Relaxed crystal structures

Ti4FeNi (F-43m), relaxed in r2SCAN:
{"group": "F-43m", "cell": {"a": 11.3}, "sites": [["Ti", "16e", 0.1337, 0.1337, 0.1337], ["Ti", "24f", 0.305, 0, 0], ["Ti", "24g", 0.5643, 0.25, 0.25], ["Fe", "16e", 0.9174, 0.9174, 0.9174], ["Ni", "16e", 0.3484, 0.3484, 0.3484]]}
